Relaxed surfaces of NAl3Ti2 (P63/mmc)

Miller indices refer to the conventional cell with roughly a = 2.9 Å, c = 22.8 Å. A slab's termination, or an adsorbate's site, needn't be the most stable one. Unless it was free, the lattice is the bulk crystal's, which may come from another functional.

A (0001) slab (6 Al, 2 N and 4 Ti atoms), relaxed in PBEsol with the first 7 atoms held:
12
Lattice="2.9445 0 0 -1.4722 2.55 0 0 0 35.1112" pbc="T T F"
Ti 1.472 0.85 11.865
N 0 0 13.026
Ti 0 1.7 14.187
Al 1.472 0.85 16.41
Al 0 0 18.702
Al 1.472 0.85 20.994
Ti 0 1.7 23.216
Al 0 0 7.289
Al 0 1.7 9.618
N 0 0 24.366
Ti 1.472 0.85 25.541
Al 0 1.7 27.766
